Relaxed surfaces of CuCsK2Ge4 (Pnma)

Miller indices refer to the conventional cell with roughly a = 7.9 Å, b = 9.4 Å, c = 12.8 Å. A slab's termination, or an adsorbate's site, needn't be the most stable one. Unless it was free, the lattice is the bulk crystal's, which may come from another functional.

A (001) slab (4 Cs, 4 Cu, 16 Ge and 8 K atoms), relaxed in r2SCAN with the first 14 atoms held:
32
Lattice="7.9037 0 0 0 9.4052 0 0 0 27.6405" pbc="T T F"
Ge 2.102 1.09 11.323
Ge 2.102 3.612 11.323
Ge 7.763 2.351 11.792
Ge 7.007 7.054 11.883
Cs 2.89 7.054 11.957
K 5.157 0.482 13.091
K 5.157 4.22 13.091
K 1.205 0.482 14.549
K 1.205 4.22 14.549
Cs 6.842 7.054 15.684
Ge 3.811 2.351 15.848
Ge 3.056 7.054 15.757
Ge 6.054 1.09 16.318
Ge 6.054 3.612 16.318
K 2.5 5.096 8.386
K 2.5 9.012 8.386
Cs 5.202 2.351 9.172
Ge 0.932 2.351 9.421
Ge 0.093 7.054 9.42
Ge 5.812 5.795 9.871
Ge 5.812 8.313 9.871
Cu 7.862 4.82 10.888
Cu 7.862 9.287 10.888
Cu 3.91 4.82 16.752
Cu 3.91 9.287 16.752
Ge 1.86 5.795 17.77
Ge 1.86 8.313 17.77
Ge 4.884 2.351 18.219
Ge 4.045 7.054 18.221
Cs 1.25 2.351 18.469
K 6.452 5.096 19.255
K 6.452 9.012 19.255

A (101) slab (8 Cs, 8 Cu, 32 Ge and 16 K atoms), relaxed in r2SCAN with the first 24 atoms held:
64
Lattice="9.4052 0 0 0 14.9742 0 0 0 30.346" pbc="T T F"
Ge 7.054 4.219 12.544
K 5.185 7.271 12.856
K 8.923 7.271 12.856
Ge 1.09 1.626 13.242
Ge 3.612 1.626 13.242
Ge 2.351 3.898 13.234
Cs 7.054 0.672 13.577
Ge 1.09 10.273 13.962
Ge 3.612 10.273 13.962
K 0.482 13.486 14.903
K 4.22 13.486 14.903
Cs 7.054 10.395 14.966
K 5.185 3.947 15.443
K 8.923 3.947 15.443
Cs 2.351 7.038 15.38
Ge 5.793 7.161 16.384
Ge 8.315 7.161 16.384
Cs 2.351 1.787 16.769
Ge 5.793 0.833 17.104
Ge 8.315 0.833 17.104
Ge 7.054 13.536 17.112
K 0.482 10.162 17.49
K 4.22 10.162 17.49
Ge 2.351 13.214 17.802
K 0.145 2.54 8.367
K 4.558 2.54 8.367
Cs 2.351 10.7 8.68
Ge 5.832 11.398 9.724
Ge 8.276 11.398 9.724
Cs 2.351 6.036 10.049
Ge 5.821 4.934 10.331
Ge 8.287 4.934 10.331
Ge 7.054 2.596 10.544
K 0.22 14.331 10.861
K 4.482 14.331 10.861
Ge 2.351 2.397 11.06
Ge 7.054 9.746 11.342
Cu 4.743 3.252 11.791
Cu 9.365 3.252 11.791
Cu 4.836 10.947 11.944
Cu 9.271 10.947 11.944
Ge 7.054 12.305 11.932
Ge 2.351 9.261 11.958
Ge 2.351 11.819 12.222
Ge 7.054 5.614 18.124
Ge 2.351 5.128 18.414
Cu 0.134 6.486 18.402
Cu 4.569 6.486 18.402
Ge 7.054 8.173 18.388
Cu 0.04 14.181 18.555
Cu 4.663 14.181 18.555
Ge 2.351 7.688 19.004
Ge 7.054 0.062 19.286
K 4.923 3.103 19.485
K 9.185 3.103 19.485
Ge 2.351 14.838 19.802
Ge 1.118 12.499 20.015
Ge 3.584 12.499 20.015
Cs 7.054 11.397 20.297
Ge 1.129 6.036 20.622
Ge 3.573 6.036 20.622
Cs 7.054 6.733 21.666
K 4.847 14.894 21.979
K 9.26 14.894 21.979

A (100) slab (8 Cs, 8 Cu, 32 Ge and 16 K atoms), relaxed in r2SCAN with the first 36 atoms held:
64
Lattice="9.4052 0 0 0 12.7185 0 0 0 34.0156" pbc="T T F"
Ge 5.793 7.042 12.93
Ge 8.315 7.042 12.93
Ge 1.09 0.682 13.182
Ge 3.612 0.682 13.182
K 5.185 10.268 13.827
K 8.923 10.268 13.827
Cs 7.054 1.316 13.97
Ge 7.054 5.117 14.136
Ge 2.351 5.208 14.891
Cu 0 6.359 15.032
Cu 4.703 6.359 15.032
Ge 7.054 7.511 15.173
Ge 2.351 7.602 15.928
Cs 2.351 11.402 16.094
K 0.482 2.451 16.237
K 4.22 2.451 16.237
Ge 5.793 12.036 16.882
Ge 8.315 12.036 16.882
Ge 1.09 5.677 17.134
Ge 3.612 5.677 17.134
K 5.185 8.81 17.779
K 8.923 8.81 17.779
Cs 7.054 5.043 17.922
Ge 7.054 1.243 18.087
Ge 2.351 1.151 18.843
Cu 0 0 18.984
Cu 4.703 0 18.984
Ge 7.054 11.567 19.125
Ge 2.351 11.476 19.88
Cs 2.351 7.675 20.045
K 0.482 3.909 20.189
K 4.22 3.909 20.189
Ge 5.793 7.042 20.833
Ge 8.315 7.042 20.833
Ge 1.09 0.682 21.086
Ge 3.612 0.682 21.086
K 0.152 2.346 8.477
K 4.55 2.346 8.477
Cs 2.351 10.88 8.497
Ge 5.829 12.05 9.009
Ge 8.279 12.05 9.009
Ge 7.054 1.315 10.369
Ge 2.351 1.169 10.902
Cu 4.815 0.14 11.116
Cu 9.293 0.14 11.116
Ge 7.054 11.558 11.253
Ge 2.351 11.52 11.973
Cs 2.351 7.738 12.086
K 0.205 3.836 12.31
K 4.498 3.836 12.31
K 4.907 10.195 21.705
K 9.2 10.195 21.705
Cs 7.054 1.379 21.93
Ge 7.054 5.161 22.043
Ge 2.351 5.199 22.763
Cu 0.113 6.499 22.899
Cu 4.59 6.499 22.899
Ge 7.054 7.528 23.114
Ge 2.351 7.674 23.646
Ge 1.127 5.69 25.007
Ge 3.576 5.69 25.007
Cs 7.054 4.52 25.518
K 4.855 8.706 25.539
K 9.253 8.706 25.539

A (010) slab (8 Cs, 8 Cu, 32 Ge and 16 K atoms), relaxed in r2SCAN with the first 36 atoms held:
64
Lattice="7.9037 0 0 0 12.7185 0 0 0 34.7081" pbc="T T F"
K 1.205 8.81 12.41
K 5.157 10.268 12.41
Cu 0 0 12.893
Cu 3.952 6.359 12.893
K 2.747 2.451 13.375
K 6.699 3.909 13.375
Ge 5.801 0.682 13.983
Ge 1.85 5.677 13.983
Ge 0.141 1.151 15.244
Ge 4.093 5.208 15.244
Ge 3.056 7.602 15.244
Cs 6.842 7.675 15.244
Cs 2.89 11.402 15.244
Ge 7.007 11.476 15.244
Ge 5.801 0.682 16.505
Ge 1.85 5.677 16.505
K 2.747 2.451 17.113
K 6.699 3.909 17.113
Cu 0 0 17.595
Cu 3.952 6.359 17.595
K 1.205 8.81 18.078
K 5.157 10.268 18.078
Ge 6.054 7.042 18.686
Ge 2.102 12.036 18.686
Ge 0.896 1.243 19.947
Cs 5.014 1.316 19.947
Cs 1.062 5.043 19.947
Ge 4.848 5.117 19.947
Ge 3.811 7.511 19.947
Ge 7.763 11.567 19.947
Ge 6.054 7.042 21.207
Ge 2.102 12.036 21.207
K 1.205 8.81 21.816
K 5.157 10.268 21.816
Cu 0 0 22.298
Cu 3.952 6.359 22.298
K 1.248 8.834 8.569
K 5.2 10.243 8.569
Cu 0.111 0.017 8.822
Cu 4.063 6.343 8.822
Ge 6.215 7.062 9.246
Ge 2.263 12.015 9.246
Cs 4.993 1.537 10.18
Cs 1.041 4.822 10.18
Ge 0.922 1.22 10.734
Ge 4.874 5.139 10.734
Ge 3.833 7.699 10.713
Ge 7.784 11.378 10.713
Ge 6.106 7.114 11.749
Ge 2.154 11.964 11.749
K 2.779 2.43 22.661
K 6.731 3.929 22.661
Ge 5.807 0.822 23.473
Ge 1.855 5.537 23.473
Ge 3.161 7.61 24.385
Ge 7.113 11.467 24.385
Ge 0.308 1.113 24.528
Ge 4.26 5.247 24.528
Cs 6.966 7.836 25.181
Cs 3.014 11.242 25.181
Ge 6.233 0.488 25.992
Ge 2.281 5.871 25.992
K 3.329 2.525 26.207
K 7.28 3.834 26.207
